Relaxed structures from a DFT study of SiMe3Cl adsorbed on β-Si3N4(0001) with 6.0 F and 6.0 NH per nm²

They can include metastable forms and reference structures, such as a clean host or a free molecule. Learned potentials proposed many of the starting structures, and made any amorphous part.

A slab (C3ClF9H36N60Si46), relaxed in r2SCAN+rVV10 with the first 60 atoms held:
155
Lattice="13.1581 0 0 -6.5791 11.3953 0 0 0 29" pbc="T T F"
H 10.907 0.976 5
H 6.859 1.361 5
H 1.971 1.461 5
H 4.328 4.775 5
H 0.28 5.159 5
H 8.55 5.26 5
H -2.251 8.573 5
H 6.859 8.957 5
H 1.971 9.058 5
H 4.546 1.866 5.36
H -0.657 2.727 5.36
H 9.268 3.005 5.359
H -2.033 5.664 5.36
H 5.922 6.525 5.36
H 2.689 6.803 5.359
H 4.546 9.463 5.36
H -0.657 10.323 5.36
H -3.89 10.602 5.359
N 8.772 0 6.197
Si 10.487 0.212 6.197
Si 7.731 1.379 6.197
Si 1.52 2.207 6.197
N -0.203 2.392 6.197
N 4.609 2.426 6.197
N 8.752 2.779 6.197
N 2.193 3.798 6.197
Si 3.908 4.011 6.197
Si 1.152 5.177 6.197
Si 8.099 6.006 6.197
N -1.97 6.225 6.197
N 6.376 6.191 6.197
N 2.173 6.577 6.197
N -4.386 7.597 6.197
Si -2.672 7.809 6.197
Si 7.731 8.975 6.197
Si 1.52 9.804 6.197
N -0.203 9.989 6.197
N 4.609 10.023 6.197
N -4.406 10.375 6.197
N 4.386 0 7.649
N 10.985 1.02 7.649
N 1.97 1.372 7.649
N 6.782 1.406 7.649
Si 5.059 1.591 7.649
Si -1.152 2.42 7.649
Si 9.251 3.586 7.649
N -2.193 3.799 7.649
N 4.406 4.818 7.649
N 0.203 5.205 7.649
N 8.549 5.171 7.649
Si -1.52 5.389 7.649
Si 5.427 6.218 7.649
Si 2.672 7.384 7.649
N 4.386 7.597 7.649
N -2.173 8.617 7.649
N 1.97 8.969 7.649
N 6.782 9.003 7.649
Si 5.059 9.188 7.649
Si -1.152 10.017 7.649
Si -3.908 11.183 7.649
N 8.771 0 9.105
Si 10.488 0.201 9.092
Si 7.738 1.386 9.092
Si 1.51 2.21 9.093
N -0.218 2.386 9.103
N 4.622 2.415 9.104
N 8.755 2.794 9.102
N 2.194 3.798 9.104
Si 3.911 3.999 9.092
Si 1.161 5.184 9.092
Si 8.088 6.011 9.091
N -1.958 6.215 9.102
N 6.36 6.186 9.104
N 2.177 6.593 9.105
N -4.386 7.598 9.104
Si -2.669 7.8 9.093
Si 7.739 8.984 9.093
Si 1.507 9.807 9.094
N -0.22 9.984 9.105
N 4.621 10.012 9.105
N -4.403 10.392 9.105
N 10.95 1.026 10.536
N 1.991 1.398 10.539
N 6.793 1.38 10.538
N 4.375 4.82 10.538
N 0.215 5.17 10.535
N 8.572 5.197 10.534
N -2.206 8.623 10.538
N 1.989 8.996 10.54
N 6.795 8.971 10.539
Si 5.075 1.589 10.574
Si -1.164 2.405 10.566
Si 9.247 3.605 10.563
Si -1.501 5.384 10.565
Si 5.416 6.203 10.571
Si 2.663 7.402 10.572
Si 5.078 9.185 10.572
Si -1.163 10.005 10.575
Si -3.914 11.199 10.574
N 4.385 0.002 10.67
N -2.192 3.798 10.661
N 4.385 7.596 10.675
N -0.148 2.359 11.942
N 8.702 2.746 11.938
N 6.438 6.15 11.945
N -1.973 6.286 11.939
N 2.106 6.544 11.946
N 4.613 10.096 11.946
Si 10.465 0.228 11.981
Si 7.737 1.358 11.975
Si 1.537 2.219 11.982
N 4.603 2.491 11.955
Si 3.883 4.024 11.982
Si 1.147 5.15 11.981
Si 8.125 6.016 11.98
Si -2.691 7.818 11.98
Si 7.732 8.95 11.984
Si 1.538 9.818 11.985
N -0.146 9.965 11.952
N -4.465 10.342 11.951
N 8.773 0.002 12.136
N 2.19 3.799 12.136
N -4.385 7.596 12.132
H 4.543 1.926 12.797
H -0.616 2.594 12.808
H 9.147 3.028 12.803
H -1.93 5.77 12.808
H 5.974 6.404 12.809
H 2.549 6.826 12.811
H 4.636 9.571 12.812
H -0.61 10.247 12.812
H -4.011 10.621 12.815
F 4.336 4.887 13.245
F 10.925 1.069 13.257
F 2.015 1.408 13.265
F 6.801 1.369 13.264
F 0.188 5.128 13.256
F 8.618 5.195 13.256
F -2.218 8.627 13.263
F 6.769 8.921 13.256
F 2.043 9 13.258
H 5.701 3.044 14.805
Cl -2.123 11.245 14.764
H 4.035 3.082 15.398
H 7.578 0.716 15.619
C 5.067 2.851 15.671
Si 5.228 1.101 16.263
C 6.993 0.593 16.532
H 5.363 3.545 16.463
H 0.481 10.944 16.842
H 7.449 1.208 17.313
H 3.138 1.044 17.578
C 4.183 0.793 17.769
H -2.351 11.141 18.074
H 4.531 1.405 18.605

A slab (C3ClF9H36N60Si46), relaxed in r2SCAN+rVV10 with the first 60 atoms held:
155
Lattice="13.1581 0 0 -6.5791 11.3953 0 0 0 29" pbc="T T F"
H 10.907 0.976 5
H 6.859 1.361 5
H 1.971 1.461 5
H 4.328 4.775 5
H 0.28 5.159 5
H 8.55 5.26 5
H -2.251 8.573 5
H 6.859 8.957 5
H 1.971 9.058 5
H 4.546 1.866 5.36
H -0.657 2.727 5.36
H 9.268 3.005 5.359
H -2.033 5.664 5.36
H 5.922 6.525 5.36
H 2.689 6.803 5.359
H 4.546 9.463 5.36
H -0.657 10.323 5.36
H -3.89 10.602 5.359
N 8.772 0 6.197
Si 10.487 0.212 6.197
Si 7.731 1.379 6.197
Si 1.52 2.207 6.197
N -0.203 2.392 6.197
N 4.609 2.426 6.197
N 8.752 2.779 6.197
N 2.193 3.798 6.197
Si 3.908 4.011 6.197
Si 1.152 5.177 6.197
Si 8.099 6.006 6.197
N -1.97 6.225 6.197
N 6.376 6.191 6.197
N 2.173 6.577 6.197
N -4.386 7.597 6.197
Si -2.672 7.809 6.197
Si 7.731 8.975 6.197
Si 1.52 9.804 6.197
N -0.203 9.989 6.197
N 4.609 10.023 6.197
N -4.406 10.375 6.197
N 4.386 0 7.649
N 10.985 1.02 7.649
N 1.97 1.372 7.649
N 6.782 1.406 7.649
Si 5.059 1.591 7.649
Si -1.152 2.42 7.649
Si 9.251 3.586 7.649
N -2.193 3.799 7.649
N 4.406 4.818 7.649
N 0.203 5.205 7.649
N 8.549 5.171 7.649
Si -1.52 5.389 7.649
Si 5.427 6.218 7.649
Si 2.672 7.384 7.649
N 4.386 7.597 7.649
N -2.173 8.617 7.649
N 1.97 8.969 7.649
N 6.782 9.003 7.649
Si 5.059 9.188 7.649
Si -1.152 10.017 7.649
Si -3.908 11.183 7.649
N 8.772 -0.001 9.104
Si 10.489 0.201 9.092
Si 7.739 1.385 9.09
Si 1.51 2.211 9.093
N -0.219 2.387 9.103
N 4.622 2.416 9.106
N 8.755 2.794 9.103
N 2.193 3.798 9.104
Si 3.91 4 9.094
Si 1.16 5.183 9.092
Si 8.088 6.01 9.092
N -1.958 6.215 9.104
N 6.36 6.185 9.105
N 2.177 6.592 9.104
N -4.386 7.597 9.104
Si -2.669 7.8 9.093
Si 7.739 8.983 9.092
Si 1.509 9.807 9.093
N -0.218 9.984 9.104
N 4.621 10.012 9.105
N -4.403 10.391 9.105
N 10.95 1.028 10.536
N 1.993 1.398 10.536
N 6.793 1.373 10.532
N 4.37 4.825 10.538
N 0.213 5.169 10.536
N 8.574 5.197 10.535
N -2.207 8.626 10.536
N 1.994 8.993 10.537
N 6.794 8.967 10.537
Si 5.075 1.591 10.576
Si -1.164 2.408 10.568
Si 9.244 3.603 10.568
Si -1.502 5.388 10.57
Si 5.417 6.201 10.573
Si 2.665 7.398 10.572
Si 5.078 9.184 10.571
Si -1.162 10.005 10.571
Si -3.914 11.199 10.572
N 4.386 0.002 10.673
N -2.195 3.8 10.671
N 4.387 7.595 10.676
N -0.146 2.358 11.942
N 8.688 2.744 11.943
N 6.441 6.144 11.948
N -1.967 6.299 11.944
N 2.106 6.541 11.945
N -0.141 9.955 11.947
N 4.617 10.096 11.946
N -4.468 10.34 11.947
Si 10.469 0.228 11.98
Si 7.733 1.346 11.969
Si 1.54 2.215 11.982
N 4.616 2.5 11.954
Si 3.884 4.024 11.984
Si 1.147 5.145 11.981
Si 8.129 6.017 11.98
Si -2.692 7.829 11.982
Si 7.729 8.948 11.982
Si 1.545 9.813 11.982
N 2.191 3.794 12.134
N -4.385 7.597 12.133
N 2.198 11.392 12.132
H 4.618 1.98 12.827
H -0.611 2.592 12.81
H 9.152 3.009 12.803
H -1.936 5.777 12.811
H 5.976 6.385 12.814
H 2.555 6.817 12.81
H 4.645 9.574 12.813
H -0.605 10.217 12.808
H -4.029 10.628 12.813
F 6.776 1.319 13.242
F 10.922 1.072 13.256
F 2.014 1.386 13.253
F 4.332 4.885 13.25
F 0.187 5.125 13.254
F 8.639 5.198 13.251
F -2.231 8.666 13.257
F 6.769 8.921 13.255
F 2.046 8.997 13.257
H 6.748 3.576 14.411
Cl 4.34 1.475 15.356
H 7.652 0.683 15.466
C 6.533 3.793 15.458
H 5.758 4.56 15.487
H 7.439 4.207 15.91
Si 5.987 2.275 16.378
C 7.302 0.964 16.459
H 6.927 0.067 16.955
H 8.159 1.33 17.031
H 4.56 3.428 18.035
C 5.376 2.705 18.081
H 5.014 1.82 18.607
H 6.183 3.143 18.674

A slab (C3ClF9H36N60Si46), relaxed in r2SCAN+rVV10 with the first 60 atoms held:
155
Lattice="13.1581 0 0 -6.5791 11.3953 0 0 0 29" pbc="T T F"
H 10.907 0.976 5
H 6.859 1.361 5
H 1.971 1.461 5
H 4.328 4.775 5
H 0.28 5.159 5
H 8.55 5.26 5
H -2.251 8.573 5
H 6.859 8.957 5
H 1.971 9.058 5
H 4.546 1.866 5.36
H -0.657 2.727 5.36
H 9.268 3.005 5.359
H -2.033 5.664 5.36
H 5.922 6.525 5.36
H 2.689 6.803 5.359
H 4.546 9.463 5.36
H -0.657 10.323 5.36
H -3.89 10.602 5.359
N 8.772 0 6.197
Si 10.487 0.212 6.197
Si 7.731 1.379 6.197
Si 1.52 2.207 6.197
N -0.203 2.392 6.197
N 4.609 2.426 6.197
N 8.752 2.779 6.197
N 2.193 3.798 6.197
Si 3.908 4.011 6.197
Si 1.152 5.177 6.197
Si 8.099 6.006 6.197
N -1.97 6.225 6.197
N 6.376 6.191 6.197
N 2.173 6.577 6.197
N -4.386 7.597 6.197
Si -2.672 7.809 6.197
Si 7.731 8.975 6.197
Si 1.52 9.804 6.197
N -0.203 9.989 6.197
N 4.609 10.023 6.197
N -4.406 10.375 6.197
N 4.386 0 7.649
N 10.985 1.02 7.649
N 1.97 1.372 7.649
N 6.782 1.406 7.649
Si 5.059 1.591 7.649
Si -1.152 2.42 7.649
Si 9.251 3.586 7.649
N -2.193 3.799 7.649
N 4.406 4.818 7.649
N 0.203 5.205 7.649
N 8.549 5.171 7.649
Si -1.52 5.389 7.649
Si 5.427 6.218 7.649
Si 2.672 7.384 7.649
N 4.386 7.597 7.649
N -2.173 8.617 7.649
N 1.97 8.969 7.649
N 6.782 9.003 7.649
Si 5.059 9.188 7.649
Si -1.152 10.017 7.649
Si -3.908 11.183 7.649
N 8.771 0 9.104
Si 10.487 0.201 9.091
Si 7.737 1.385 9.093
Si 1.51 2.209 9.093
N -0.218 2.387 9.102
N 4.621 2.414 9.105
N 8.755 2.794 9.102
N 2.194 3.797 9.105
Si 3.911 3.998 9.094
Si 1.161 5.183 9.092
Si 8.088 6.011 9.092
N -1.957 6.216 9.103
N 6.36 6.185 9.105
N 2.178 6.592 9.105
N -4.386 7.598 9.104
Si -2.669 7.8 9.093
Si 7.74 8.984 9.092
Si 1.508 9.807 9.093
N -0.22 9.983 9.106
N 4.621 10.012 9.104
N -4.403 10.392 9.104
N 10.95 1.027 10.534
N 1.987 1.394 10.54
N 6.793 1.375 10.538
N 4.372 4.821 10.54
N 0.216 5.171 10.536
N 8.573 5.198 10.535
N -2.207 8.622 10.54
N 1.991 8.995 10.539
N 6.796 8.975 10.537
Si 5.075 1.587 10.575
Si -1.166 2.407 10.564
Si 9.246 3.605 10.564
Si -1.5 5.386 10.565
Si 5.415 6.202 10.572
Si 2.664 7.402 10.572
Si 5.078 9.186 10.571
Si -1.163 10.002 10.575
Si -3.915 11.197 10.574
N -2.192 3.8 10.66
N 4.387 7.596 10.675
N -2.195 11.393 10.67
N -0.151 2.364 11.939
N 8.702 2.745 11.937
N 6.438 6.148 11.945
N -1.969 6.288 11.942
N 2.108 6.543 11.946
N 4.612 10.097 11.945
Si 10.464 0.23 11.979
Si 7.734 1.359 11.979
Si 1.534 2.221 11.979
N 4.602 2.488 11.952
Si 3.886 4.02 11.985
Si 1.148 5.149 11.981
Si 8.124 6.014 11.981
Si -2.691 7.817 11.981
Si 7.731 8.946 11.98
Si 1.541 9.818 11.984
N -0.146 9.954 11.952
N -4.46 10.336 11.955
N 8.772 0.001 12.131
N 2.191 3.797 12.136
N -4.385 7.594 12.137
H 4.587 1.945 12.811
H -0.619 2.606 12.804
H 9.127 3.04 12.807
H -1.938 5.765 12.808
H 5.973 6.394 12.81
H 2.551 6.825 12.812
H 4.624 9.568 12.808
H -0.614 10.209 12.816
H -3.934 10.564 12.794
F 6.751 8.901 13.239
F 10.928 1.067 13.256
F 1.991 1.407 13.27
F 6.8 1.368 13.263
F 4.341 4.867 13.258
F 0.19 5.127 13.257
F 8.622 5.195 13.256
F -2.228 8.635 13.266
F 2.048 8.998 13.255
Cl 4.534 0.136 14.744
H -5.387 10.833 14.786
H -4.514 9.375 15.287
C -4.876 10.351 15.62
H 2.129 2.211 15.756
Si 3.093 0.002 16.262
H -5.615 10.178 16.407
C 2.558 1.738 16.641
H 3.401 2.345 16.976
H 1.802 1.742 17.431
H -2.281 9.595 17.44
C -2.631 10.595 17.703
H -1.769 11.18 18.026
H -3.315 10.501 18.55

A slab (C3ClF9H36N60Si46), relaxed in r2SCAN+rVV10 with the first 60 atoms held:
155
Lattice="13.1581 0 0 -6.5791 11.3953 0 0 0 29" pbc="T T F"
H 10.907 0.976 5
H 6.859 1.361 5
H 1.971 1.461 5
H 4.328 4.775 5
H 0.28 5.159 5
H 8.55 5.26 5
H -2.251 8.573 5
H 6.859 8.957 5
H 1.971 9.058 5
H 4.546 1.866 5.36
H -0.657 2.727 5.36
H 9.268 3.005 5.359
H -2.033 5.664 5.36
H 5.922 6.525 5.36
H 2.689 6.803 5.359
H 4.546 9.463 5.36
H -0.657 10.323 5.36
H -3.89 10.602 5.359
N 8.772 0 6.197
Si 10.487 0.212 6.197
Si 7.731 1.379 6.197
Si 1.52 2.207 6.197
N -0.203 2.392 6.197
N 4.609 2.426 6.197
N 8.752 2.779 6.197
N 2.193 3.798 6.197
Si 3.908 4.011 6.197
Si 1.152 5.177 6.197
Si 8.099 6.006 6.197
N -1.97 6.225 6.197
N 6.376 6.191 6.197
N 2.173 6.577 6.197
N -4.386 7.597 6.197
Si -2.672 7.809 6.197
Si 7.731 8.975 6.197
Si 1.52 9.804 6.197
N -0.203 9.989 6.197
N 4.609 10.023 6.197
N -4.406 10.375 6.197
N 4.386 0 7.649
N 10.985 1.02 7.649
N 1.97 1.372 7.649
N 6.782 1.406 7.649
Si 5.059 1.591 7.649
Si -1.152 2.42 7.649
Si 9.251 3.586 7.649
N -2.193 3.799 7.649
N 4.406 4.818 7.649
N 0.203 5.205 7.649
N 8.549 5.171 7.649
Si -1.52 5.389 7.649
Si 5.427 6.218 7.649
Si 2.672 7.384 7.649
N 4.386 7.597 7.649
N -2.173 8.617 7.649
N 1.97 8.969 7.649
N 6.782 9.003 7.649
Si 5.059 9.188 7.649
Si -1.152 10.017 7.649
Si -3.908 11.183 7.649
N 8.772 0.001 9.106
Si 10.489 0.202 9.092
Si 7.739 1.388 9.094
Si 1.508 2.211 9.093
N -0.219 2.387 9.105
N 4.622 2.415 9.105
N 8.755 2.795 9.104
N 2.192 3.798 9.104
Si 3.908 3.999 9.092
Si 1.158 5.184 9.093
Si 8.089 6.009 9.092
N -1.957 6.214 9.105
N 6.361 6.185 9.102
N 2.174 6.593 9.103
N -4.385 7.597 9.104
Si -2.668 7.798 9.093
Si 7.74 8.982 9.091
Si 1.509 9.809 9.092
N -0.219 9.986 9.105
N 4.62 10.012 9.102
N -4.402 10.392 9.105
N 10.954 1.024 10.536
N 1.991 1.4 10.539
N 6.798 1.381 10.543
N 4.371 4.824 10.536
N 0.214 5.173 10.538
N 8.568 5.196 10.537
N -2.205 8.621 10.539
N 1.994 8.996 10.537
N 6.793 8.969 10.534
Si 5.079 1.59 10.573
Si -1.162 2.407 10.573
Si 9.245 3.603 10.572
Si -1.503 5.387 10.574
Si 5.413 6.203 10.565
Si 2.663 7.401 10.568
Si 5.076 9.179 10.563
Si -1.163 10.002 10.572
Si -3.915 11.202 10.571
N 4.387 0.001 10.675
N -2.193 3.798 10.668
N 4.384 7.594 10.662
N 4.613 2.5 11.949
N 6.431 6.16 11.939
N 2.113 6.544 11.943
N -0.14 9.954 11.946
N 4.606 10.08 11.937
N -4.473 10.343 11.945
Si 10.473 0.217 11.976
Si 7.739 1.357 11.984
Si 1.54 2.221 11.984
N -0.146 2.361 11.951
N 8.706 2.744 11.954
Si 3.884 4.028 11.982
Si 1.148 5.153 11.983
Si 8.117 6.021 11.977
N -1.977 6.289 11.951
Si -2.695 7.821 11.983
Si 7.726 8.95 11.979
Si 1.547 9.816 11.982
N 8.777 0.001 12.139
N 2.192 3.8 12.135
N -4.389 7.599 12.131
H 4.618 1.969 12.81
H -0.615 2.619 12.814
H 9.22 2.989 12.796
H -1.998 5.746 12.808
H 5.964 6.394 12.807
H 2.548 6.833 12.81
H 4.641 9.561 12.806
H -0.608 10.184 12.813
H -4.033 10.627 12.812
F 10.957 1.026 13.256
F 6.785 1.335 13.266
F 2.046 1.401 13.256
F 4.347 4.868 13.257
F 0.199 5.143 13.26
F 8.589 5.21 13.259
F -2.237 8.67 13.255
F 6.768 8.929 13.255
F 2.042 8.998 13.259
Cl 10.914 3.748 14.811
H 7.509 3.403 14.893
H 9.09 0.809 15.086
C 7.887 3.692 15.875
H 7.908 4.782 15.918
C 9.541 1.115 16.031
H 10.548 0.697 16.074
Si 9.559 2.963 16.215
H 7.178 3.332 16.626
H 8.952 0.678 16.842
C 10.213 3.482 17.876
H 10.274 4.568 17.952
H 11.211 3.075 18.05
H 9.556 3.122 18.672
